Relaxed structures: amorphous Hf30Sr30Ta24Nb16 oxide

A learned potential made each cell by melting and quenching, and DFT then relaxed it at 0 K.

A cell of the glass, with its volume free (Hf10Nb6O65Sr10Ta8), relaxed in r2SCAN+rVV10:
99
Lattice="11.3392 0 0 0 11.3392 0 0 0 11.3392" pbc="T T T"
Nb 4.739 2.204 0.018
O 7.254 4.716 0.089
O 9.369 1.888 0.19
O 2.462 4.621 0.381
O 9.399 6.635 0.544
O 3.205 7.579 0.718
O 10.038 9.266 0.682
Nb 3.859 5.803 1.05
O 7.338 8.485 1.062
O 4.96 3.964 1.215
O 11.078 3.976 1.201
O 5.705 6.33 1.462
O 2.044 10.531 1.586
O 0.598 6.472 1.722
O 4.928 1.474 1.793
Ta 6.721 4.672 2.014
Ta 10.239 5.773 1.961
Sr 4.733 10.462 2.038
Hf 9.711 2.508 2.095
O 8.659 4.328 2.14
Hf 1.555 4.231 2.176
O 11.149 1.032 2.358
O 8.02 1.417 2.484
Sr 9.158 10.536 2.485
O 2.242 2.379 2.55
O 2.992 5.615 2.728
Ta 1.598 0.475 2.817
Hf 6.458 7.833 2.875
Sr 2.116 8.017 2.966
O 4.618 8.285 3.111
O 6.919 9.885 3.26
O 6.3 3.345 3.428
O 9.475 6.638 3.433
O 6.869 5.868 3.471
Hf 4.393 2.22 3.588
O 0.209 4.702 3.611
O 3.324 0.463 3.835
O 9.463 2.597 4.142
O 1.005 10.642 4.2
Ta 7.579 1.948 4.345
O 9.597 9.378 4.617
O 3.46 3.627 4.681
O 5.684 1.317 4.826
O 0.314 7.578 4.827
O 7.327 7.923 4.844
O 8.164 0.293 5.077
Nb 7.232 9.932 5.21
Hf 0.601 5.567 5.347
Hf 9.341 7.44 5.278
Hf 0.065 9.584 5.629
Sr 6.811 5.033 5.736
O 5.517 9.738 5.74
O 7.704 2.911 6.017
O 1.034 3.706 6.221
O 2.358 6.136 6.217
Sr 3.612 11.01 6.223
O 10.3 5.764 6.31
Sr 10.235 2.209 6.44
Ta 2.932 3.619 6.518
O 1.922 9.036 6.582
O 4.745 4.433 6.918
O 8.262 6.736 6.936
O 10.799 11.041 6.856
O 3.331 1.916 6.973
O 10.315 8.451 6.966
O 7.915 9.609 7.007
Sr 6.221 7.853 7.377
Nb 2.124 7.47 7.628
Sr 6.31 1.954 7.84
O 8.498 0.735 8.239
O 3.933 6.997 8.194
Hf 9.484 10.218 8.194
O 5.402 10.988 8.24
Hf 9.835 6.88 8.258
O 2.731 4.38 8.448
O 0.654 6.612 8.391
O 6.465 5.345 8.482
Ta 4.52 4.949 8.819
O 10.824 2.566 8.897
O 8.032 3.104 9.269
O 9.773 5.114 9.304
O 2.292 8.638 9.313
O 5.771 8.514 9.509
O 10.083 8.594 9.458
O 8.149 7.005 9.639
Nb 9.494 1.624 9.683
O 5.034 3.383 9.715
Ta 7.894 4.942 9.721
O 10.45 11.29 9.715
Sr 0.718 4.384 9.898
Nb 5.998 10.429 9.853
O 7.898 9.96 10.038
Hf 3.962 8.101 10.221
O 4.413 6.038 10.43
O 5.99 0.916 10.635
Sr 0.687 9.861 10.793
O 3.131 1.681 10.98
O 4.479 9.957 11.001
Ta 8.706 8.354 11.079

A cell of the glass, with its volume free (Hf11Nb5O68Sr11Ta9), relaxed in r2SCAN+rVV10:
104
Lattice="11.6331 0 0 0 11.6331 0 0 0 11.6331" pbc="T T T"
O 5.533 11.109 0.016
Ta 0.302 3.632 0.143
O 8.879 6.106 0.146
O 0.836 8.393 0.072
Hf 7.114 0.751 0.176
Hf 8.376 3.908 0.548
O 0.773 11.081 0.652
O 0.922 5.417 0.968
O 3.433 0.781 1.145
O 8.395 1.989 1.147
O 10.238 4.108 1.177
Sr 5.833 6.526 1.189
O 0.345 2.243 1.532
Nb 0.778 9.358 1.58
O 6.802 4.163 1.771
O 4.929 8.926 1.824
Hf 4.687 10.943 1.839
Hf 1.603 0.778 1.945
O 3.557 6.453 1.927
Sr 10.176 6.575 2.048
O 10.692 9.043 2.13
O 6.443 0.35 2.315
Ta 1.899 5.719 2.545
O 2.679 10.135 2.492
O 1.56 7.82 2.724
O 7.476 6.43 2.993
Sr 9.905 2.112 3.055
O 2.46 3.961 3.087
Hf 3.595 8.222 3.133
O 0.562 11.302 3.304
Hf 7.136 4.252 3.668
O 9.148 4.417 3.691
O 0.301 5.75 3.664
O 2.586 1.266 3.754
O 7.382 2.313 4.031
O 4.957 4.37 3.998
O 4.706 11.114 3.959
Ta 6.152 0.834 4.275
O 7.669 9.143 4.348
Sr 10.083 10.075 4.286
O 2.962 6.383 4.389
O 5.322 7.462 4.364
Ta 3.24 2.933 4.528
O 9.654 6.997 4.55
Ta 7.799 7.357 4.607
Hf 2.22 10.861 4.593
O 3.144 9.07 4.918
O 4.82 1.98 4.985
Hf 10.587 5.035 4.991
O 10.948 3.052 5.089
Nb 4.586 5.848 5.161
O 9.718 0.664 5.291
O 6.797 5.499 5.381
O 0.685 9.94 5.529
Sr 1.232 7.573 5.703
O 6.82 0.022 5.758
O 1.823 2.627 5.766
Sr 5.433 9.602 5.905
O 3.464 4.331 6.071
O 0.659 5.222 6.303
Ta 10.65 1.749 6.43
O 10.007 9.049 6.442
O 3 11.454 6.394
O 9.378 5.042 6.592
O 7.698 7.395 6.661
O 0.358 0.566 6.921
O 4.564 6.601 6.965
Ta 1.73 3.933 7.197
Ta 7.672 5.43 7.197
O 6.824 3.73 7.438
Hf 11.558 10.049 7.424
O 11.581 3.287 7.82
O 9.422 2.086 7.891
Hf 8.641 8.964 7.86
O 0.768 8.382 7.963
Nb 2.398 0.445 8.055
O 6.838 9.796 8.057
Sr 7.592 0.482 8.253
O 2.395 2.342 8.36
O 2.475 5.298 8.401
O 9.8 10.543 8.474
Nb 4.312 5.856 8.745
O 6.469 6.065 8.739
O 8.644 4.993 8.961
O 1.102 11.04 8.962
O 3.854 11.624 9.065
Nb 10.193 3.512 9.22
O 9.125 7.672 9.268
Hf 6.719 3.71 9.473
O 4.715 4.159 9.498
Sr 1.034 6.93 9.827
O 3.916 7.172 9.894
Sr 5.228 9.493 9.966
O 11.233 4.814 10.141
O 6.281 1.918 10.309
O 8.592 3.022 10.306
Ta 7.913 6.599 10.273
O 11.063 2.342 10.471
Sr 10.717 11.503 10.547
Sr 3.824 1.979 10.635
O 8.304 11.439 10.704
O 6.729 7.828 10.926
O 6.862 4.949 11.014
O 2.029 3.359 11.322

A cell of the glass, with its volume free (Hf10Nb6O65Sr10Ta8), relaxed in r2SCAN+rVV10:
99
Lattice="11.2128 0 0 0 11.2128 0 0 0 11.2128" pbc="T T T"
O 4.436 6.189 0.045
Sr 4.974 2.5 0.346
O 6.128 8.242 0.438
Sr 7.417 6.154 0.642
O 1.925 7.377 0.712
Nb 6.508 10.004 0.657
O 10.788 0.779 0.818
Nb 3.695 7.708 0.843
O 8.309 10.52 1.118
O 5.241 0.083 1.162
O 7.345 1.956 1.178
Hf 1.651 0.843 1.699
Sr 1.08 5.204 1.782
O 10.832 9.235 1.88
O 9.355 6.449 2.128
O 3.495 1.676 2.195
Hf 9.828 10.993 2.419
O 2.695 10.521 2.454
O 1.371 2.805 2.572
O 6.218 6.479 2.745
O 3.817 7.764 2.688
O 6.138 9.581 2.69
O 5.474 3.116 2.875
O 10.317 4.131 2.873
Ta 7.278 2.225 2.962
O 7.69 4.161 2.997
Ta 10.13 7.857 3.045
O 3.444 4.69 3.12
Hf 4.558 11.025 3.094
O 9.126 1.541 3.347
O 0.337 0.58 3.352
O 0.508 7.08 3.471
Nb 3.169 2.936 3.641
Hf 5.568 8.058 3.847
O 9.224 9.52 3.824
O 6.243 0.843 3.883
Hf 5.674 4.941 3.87
Hf 11.034 2.607 3.99
Nb 9.033 5.162 4.026
Sr 1.946 8.96 4.008
O 4.302 9.548 4.547
O 9.155 7.045 4.62
O 3.793 1.145 4.662
O 1.703 3.055 4.972
O 7.283 5.278 5.137
O 4.606 3.56 5.221
O 4.921 6.397 5.15
O 7.477 2.459 5.317
O 10.026 4.258 5.257
O 6.712 8.209 5.577
Hf 5.437 1.787 5.709
Hf 8.69 8.876 5.785
O 10.419 1.813 5.935
O 10.634 8.632 6.17
O 8.785 10.789 6.319
Nb 8.617 1.427 6.418
O 1.836 9.783 6.402
Sr 1.958 1.099 6.521
Sr 3.162 4.975 6.52
O 1.951 7.079 6.496
Sr 4.105 8.588 6.733
Hf 6.686 6.32 6.832
O 6.666 0.707 7.062
Ta 0.918 8.365 7.271
O 4.325 1.553 7.377
O 8.253 7.718 7.448
O 8.377 5.168 7.457
Sr 10.584 3.993 7.597
O 5.975 4.344 7.722
O 4.73 6.58 7.837
O 1.697 3.554 7.892
O 8.635 2.446 8.051
O 4.462 10.164 8.378
O 10.834 7.171 8.474
Ta 5.533 0.655 8.684
O 1.742 0.398 8.783
Ta 7.462 3.966 8.868
Nb 9.025 6.677 8.945
O 1.885 8.903 8.952
O 6.936 6.288 9.114
O 6.54 2.146 9.374
O 11.123 2.431 9.503
Hf 5.017 5.49 9.488
O 10.326 10.743 9.583
O 3.698 3.968 9.73
Ta 3.036 10.382 9.689
Ta 1.836 3.477 9.787
O 9.054 4.813 9.755
O 4.082 0.808 10.004
O 6.611 10.769 10.025
Ta 0.39 0.723 10.13
Sr 8.52 1.051 10.456
O 6.415 4.322 10.498
O 1.072 4.919 10.534
O 9.004 7.58 10.514
Sr 0.078 8.547 10.731
O 3.855 9.287 11.017
O 1.887 2.091 11.15
O 1.657 10.725 11.169

A cell of the glass, with its volume free (Hf11Nb5O68Sr11Ta9), relaxed in r2SCAN+rVV10:
104
Lattice="11.5061 0 0 0 11.5061 0 0 0 11.5061" pbc="T T T"
O 4.743 11.402 0.413
Hf 6.228 3.561 0.455
Ta 0.294 8.119 0.614
Hf 3.2 4.623 0.762
O 10.552 9.503 1.136
Nb 0.117 2.616 1.195
O 4.211 3.007 1.411
O 8.343 11.035 1.424
O 1.136 1.15 1.64
O 6.646 1.839 1.587
Hf 6.311 11.32 1.593
O 1.478 3.924 1.655
Sr 8.966 6.1 1.908
O 1.604 8.725 1.935
O 3.987 5.897 2.024
Sr 3.979 8.369 2.064
O 6.271 9.363 2.229
O 10.416 3.266 2.421
O 6.364 4.18 2.441
O 11.42 7 2.416
Ta 9.592 10.353 2.745
O 8.93 8.394 2.93
O 6.818 6.846 3.017
O 10.214 0.548 3.149
Hf 5.114 2.315 3.137
O 5.486 0.316 3.281
Sr 8.554 2.248 3.409
Hf 5.302 5.577 3.578
Sr 0.328 4.752 3.699
Ta 0.845 8.217 3.738
Nb 7.161 8.575 3.713
O 11.303 9.835 3.75
Sr 1.023 0.473 4.13
O 3.401 1.598 4.177
O 9.555 5.63 4.19
O 8.259 10.383 4.244
O 4.176 3.99 4.298
O 4.348 7.133 4.327
O 2.434 9.101 4.396
O 1.546 6.565 4.745
O 6.419 2.373 4.804
O 5.81 9.199 4.938
O 1.231 2.916 5.204
O 10.962 7.936 5.186
O 6.587 5.142 5.31
Ta 3.052 2.934 5.455
O 7.919 7.602 5.598
Sr 6.191 11.436 5.61
O 8.998 3.174 5.706
Ta 9.623 6.697 5.671
Hf 3.975 8.555 5.665
O 10.703 0.79 6.293
O 11.269 5.378 6.345
Sr 9.894 10.002 6.304
Hf 7.157 3.317 6.428
O 1.671 0.123 6.631
Ta 1.612 6.107 6.639
O 4.07 10.453 6.57
O 2.816 4.686 6.685
O 3.817 1.993 6.943
Nb 6.594 6.232 6.912
O 5.129 7.256 6.896
O 2.511 7.728 6.969
O 8.744 5.581 7.084
Hf 10.06 3.899 7.242
O 6.822 1.551 7.404
O 7.701 10.223 7.475
O 10.138 7.8 7.573
O 6.061 4.616 7.733
Ta 3.238 0.18 7.774
Nb 0.234 0.942 7.803
O 8.483 3.365 8.346
O 11.078 2.659 8.469
O 7.425 7.175 8.503
O 1.183 6.084 8.601
O 11.099 11.117 8.843
O 4.91 0.426 8.873
O 1.99 1.317 8.871
O 5.399 8.888 8.948
Nb 7.221 9.143 8.855
Sr 4.029 3.606 8.953
Hf 9.413 6.913 9.072
Ta 6.761 1.097 9.221
O 10.317 5.031 9.161
O 2.941 10.397 9.223
Sr 2.679 7.943 9.463
O 8.484 1.325 9.967
O 8.723 8.679 9.979
O 6.86 10.743 10.13
O 5.97 2.441 10.192
Hf 9.499 3.123 10.18
Ta 0.578 5.349 10.319
Hf 4.681 10.254 10.309
O 2.105 4.209 10.428
O 0.919 9.142 10.734
Sr 9.552 10.847 10.802
O 10.648 6.893 10.899
Sr 1.46 0 10.958
O 4.847 4.73 11.048
O 10.754 1.667 11.217
O 11.019 4.116 11.337
O 3.984 8.748 11.268
O 8.144 4.005 11.403
O 1.596 6.513 11.5

A cell of the glass, with its volume free (Hf10Nb6O65Sr10Ta8), relaxed in r2SCAN+rVV10:
99
Lattice="11.2633 0 0 0 11.2633 0 0 0 11.2633" pbc="T T T"
O 10.043 6.438 0.056
Ta 4.26 4.194 0.433
O 1.107 9.797 0.374
O 10.324 0.619 0.592
Sr 1.719 0.984 0.69
O 7.795 4.877 0.732
O 5.432 0.357 0.863
O 2.506 7.736 1.137
O 5.043 5.909 1.241
O 7.105 9.067 1.216
O 0.056 4.411 1.347
Sr 9.56 9.6 1.274
Nb 6.814 6.982 1.408
Ta 5.324 9.723 1.428
O 3.321 10.215 1.525
O 2.825 4.911 1.677
Hf 9.494 5.189 1.841
O 5.187 3.227 2.006
O 8.585 7.097 2.021
Ta 1.571 9.396 2.31
O 5.27 7.949 2.458
O 0.001 8.436 2.466
Hf 3.462 6.716 2.603
Hf 4.669 1.299 2.681
O 2.548 2.348 2.765
O 8.714 3.537 2.878
Hf 1.294 4.192 2.874
O 1.219 11.096 3.141
O 6.874 5.826 3.203
O 5.295 10.537 3.16
Hf 6.715 3.658 3.437
O 6.339 1.681 3.615
O 2.543 8.409 3.584
O 10.402 5.245 3.729
O 1.955 5.796 3.833
O 9.483 10.205 3.787
O 0.462 2.939 4.28
O 3.765 0.752 4.509
Hf 1.817 1.418 4.509
Sr 7.19 10.843 4.456
Sr 0.028 7.391 4.607
O 4.318 6.861 4.664
Hf 9.714 3.56 4.756
O 5.334 4.444 4.762
Nb 6.171 6.693 4.789
O 6.628 8.443 4.998
O 9.598 1.484 5.124
Sr 4.143 9.301 5.12
O 7.742 3.691 5.263
Nb 10.139 10.935 5.297
O 0.788 0.059 5.768
O 2.57 2.28 6.237
Sr 2.651 5.843 6.176
O 2.041 8.241 6.315
O 10.778 9.25 6.306
O 5.826 2.258 6.375
O 0.218 5.919 6.439
O 6.718 6.016 6.431
O 5.769 10.827 6.461
Hf 4.203 1.138 6.57
O 8.733 10.667 6.553
Ta 5.932 4.169 6.65
O 9.868 3.79 6.827
Nb 1.432 9.797 7.032
O 3.074 10.709 7.019
Sr 8.197 1.838 7.34
O 4.36 4.719 7.503
O 4.945 8.349 7.684
Ta 10.443 5.32 7.838
Nb 6.203 9.608 7.858
O 7.046 3.807 8.151
O 7.798 8.681 8.154
Hf 9.734 9.456 8.164
O 10.074 7.29 8.349
O 4.28 1.625 8.54
O 0.523 9.797 8.631
Sr 2.389 3.169 8.75
O 9.538 0.151 8.86
O 0.504 4.779 8.952
O 8.761 5.366 9.122
O 5.946 10.702 9.362
Sr 4.735 6.636 9.457
O 2.519 7.91 9.575
O 0.757 1.746 9.851
O 9.21 2.811 10.015
Nb 8.927 7.111 10.033
Hf 7.501 3.919 10.132
Ta 5.012 0.999 10.171
Ta 10.269 1.296 10.165
O 6.567 2.033 10.219
O 9.443 8.929 10.176
O 3.322 10.968 10.215
O 5.617 4.528 10.435
O 3.093 4.871 10.358
O 7.092 7.078 10.716
Ta 2.81 9.241 10.814
Sr 1.182 6.139 10.95
O 4.685 8.722 11.12
O 3.806 2.308 11.168

A cell of the glass, with its volume free (Hf10Nb6O65Sr10Ta8), relaxed in r2SCAN+rVV10:
99
Lattice="11.0965 0 0 0 11.0965 0 0 0 11.0965" pbc="T T T"
O 2.291 1.194 0.08
O 4.06 3.584 0.343
O 0.24 2.915 0.618
Sr 4.172 10.6 0.616
Ta 2.265 3.131 0.76
Sr 11.022 0.456 0.913
O 1.951 9.676 1.027
O 7.556 6.672 1.188
O 6.483 3.071 1.314
Sr 9.735 7.856 1.342
O 1.987 4.934 1.402
Nb 6.507 5.217 1.4
O 4.791 6.297 1.393
Ta 9.731 3.693 1.508
O 9.086 1.822 1.708
O 10.443 5.536 1.65
Hf 7.216 1.138 1.985
O 7.727 10.175 2.163
O 2.687 2.264 2.374
O 0.948 7.551 2.36
O 5.185 0.629 2.656
O 8.176 4.338 2.683
O 10.956 10.108 2.731
Nb 0.903 5.777 2.787
O 0.061 3.625 3.13
O 3.382 8.435 3.125
Ta 1.538 9.427 3.076
Hf 4.354 6.752 3.284
O 5.957 5.298 3.387
O 5.937 8.168 3.461
Ta 3.85 1.544 3.726
Ta 7.567 9.012 3.69
O 2.64 10.987 3.698
O 7.472 1.989 3.85
O 9.061 7.814 3.75
O 4.926 3.121 3.916
O 2.617 5.753 3.961
Nb 6.839 3.712 4.174
O 10.928 5.927 4.428
O 2.352 2.518 4.826
Nb 0.57 2.959 4.795
O 1.157 8.938 4.837
Sr 4.583 9.753 4.869
O 7.195 10.287 4.918
O 10.808 1.433 5.103
Hf 9.167 6.404 5.3
O 7.983 4.746 5.426
O 4.781 6.613 5.524
O 4.374 1.007 5.551
O 7.551 7.645 5.721
Sr 3.752 4.347 5.81
Sr 8.528 0.912 5.963
O 6.2 3.065 6.059
Sr 1.432 7.003 6.094
Sr 1.291 10.839 6.245
O 0.658 4.075 6.313
Nb 6.027 7.234 6.765
O 10.119 6.541 7.039
O 2.956 8.742 6.951
O 5.666 9.107 6.977
O 10.133 10.595 6.993
O 9.006 3.049 7.409
Hf 4.796 1.693 7.463
O 2.795 2.535 7.504
Hf 7.194 3.968 7.567
O 6.601 0.714 7.789
O 7.074 5.959 7.786
O 2.339 5.467 7.893
O 3.554 11.08 7.969
Ta 1.384 3.869 8.133
O 5.266 3.571 8.295
Nb 4.125 9.157 8.272
O 4.939 7.28 8.475
O 0.19 8.379 8.471
O 0.413 2.074 8.631
Hf 10.129 10.125 8.835
O 10.83 4.602 8.932
Ta 10.672 6.589 8.977
O 8.168 9.519 9.103
Hf 2.299 1.238 9.217
O 1.134 10.657 9.23
Hf 9.585 2.783 9.285
O 7.475 2.911 9.337
Ta 7.118 11.064 9.431
O 9.132 0.76 9.612
O 4.465 1.534 9.588
O 5.669 9.867 9.73
O 2.174 3.507 9.856
O 3.289 8.694 9.923
O 9.232 6.919 9.962
Sr 6.921 7.404 9.995
Sr 3.515 5.854 10.245
O 0.995 6.843 10.317
Hf 5.721 2.946 10.439
Hf 1.307 8.867 10.406
O 6.1 5.038 10.622
O 10.526 9.464 10.844
O 9.065 3.974 10.92
O 6.637 0.873 11.089
